Relaxed surfaces of NbSbFe (F-43m)

Miller indices refer to the conventional cell with roughly a = 5.9 Å. A slab's termination, or an adsorbate's site, needn't be the most stable one. Unless it was free, the lattice is the bulk crystal's, which may come from another functional.

A (111) slab (5 Fe, 5 Nb and 5 Sb atoms), relaxed in r2SCAN with the first 7 atoms held:
15
Lattice="4.1894 0 0 -2.0947 3.6281 0 0 0 30.1729" pbc="T T F"
Fe 0 0 11.666
Nb 0 2.419 12.521
Sb 0 0 14.231
Fe 0 2.419 15.086
Nb 2.095 1.209 15.942
Sb 0 2.419 17.652
Fe 2.095 1.209 18.507
Sb 0 2.419 7.461
Fe 2.095 1.209 8.269
Nb 0 0 9.086
Sb 2.095 1.209 10.814
Nb 0 0 19.348
Sb 2.095 1.209 21.097
Fe 0 0 21.913
Nb 0 2.419 22.687

A (110) slab (7 Fe, 7 Nb and 7 Sb atoms), relaxed in r2SCAN:
21
Lattice="4.1894 0 0 0 5.9247 0 0 0 27.3483" pbc="T T F"
Sb 0 3.038 7.21
Nb 0 0.01 7.521
Fe 2.095 1.456 7.56
Nb 2.095 2.906 9.407
Fe 0 4.479 9.443
Sb 2.095 5.882 9.546
Nb 0 0.007 11.6
Fe 2.095 1.473 11.596
Sb 0 2.969 11.554
Nb 2.095 2.959 13.674
Fe 0 4.445 13.674
Sb 2.095 5.917 13.674
Nb 0 0.007 15.749
Fe 2.095 1.473 15.752
Sb 0 2.969 15.794
Sb 2.095 5.882 17.802
Nb 2.095 2.906 17.941
Fe 0 4.479 17.905
Nb 0 0.01 19.827
Fe 2.095 1.456 19.789
Sb 0 3.038 20.138

A (331) slab (10 Fe, 10 Nb and 10 Sb atoms), relaxed in r2SCAN with the first 12 atoms held:
30
Lattice="4.1894 0 0 2.0947 9.1306 0 0 0 27.6927" pbc="T T F"
Sb 4.189 3.844 11.468
Fe 2.095 2.403 11.807
Nb 4.189 0.961 12.147
Sb 2.095 7.208 12.827
Fe 4.189 5.767 13.167
Nb 2.095 4.325 13.507
Sb 2.095 1.442 14.186
Fe 0 0 14.526
Nb 4.189 7.689 14.866
Sb 4.189 4.806 15.545
Fe 2.095 3.364 15.885
Nb 4.189 1.922 16.225
Sb 4.189 2.763 7.437
Fe 2.095 1.41 7.888
Nb 2.095 9.067 8.209
Sb 2.095 6.229 8.622
Fe 4.189 4.774 9.088
Nb 2.095 3.353 9.388
Sb 2.095 0.466 10.169
Fe 2.095 8.182 10.416
Nb 4.189 6.689 10.734
Sb 2.095 8.153 16.916
Fe 4.189 6.764 17.285
Nb 2.095 5.256 17.648
Sb 2.095 2.321 18.223
Fe 4.189 0.964 18.588
Nb 4.189 8.603 18.919
Fe 2.095 4.205 19.813
Sb 4.189 5.82 19.776
Nb 4.189 2.845 20.135

A (100) slab (10 Fe, 10 Nb and 10 Sb atoms), relaxed in r2SCAN:
30
Lattice="5.9247 0 0 0 5.9247 0 0 0 29.5918" pbc="T T F"
Fe 1.481 4.444 7.75
Sb 3.104 0.141 8.737
Sb 5.784 2.821 8.737
Nb 2.843 3.082 8.98
Nb 0.12 5.805 8.98
Fe 1.481 1.481 10.371
Fe 4.444 4.444 10.372
Nb 0.002 2.965 11.793
Nb 2.961 5.923 11.793
Sb 5.921 0.004 11.868
Sb 2.966 2.959 11.868
Fe 4.444 1.481 13.305
Fe 1.481 4.444 13.32
Nb 0.004 0 14.796
Sb 2.966 0 14.796
Nb 2.958 2.962 14.796
Sb 5.921 2.962 14.796
Fe 1.481 1.481 16.272
Fe 4.444 4.444 16.287
Sb 2.966 2.966 17.724
Sb 5.921 5.921 17.724
Nb 2.961 0.002 17.799
Nb 0.002 2.96 17.799
Fe 4.444 1.481 19.22
Fe 1.481 4.444 19.221
Nb 0.12 0.119 20.611
Nb 2.843 2.843 20.611
Sb 5.784 3.103 20.854
Sb 3.104 5.784 20.854
Fe 1.481 1.481 21.842
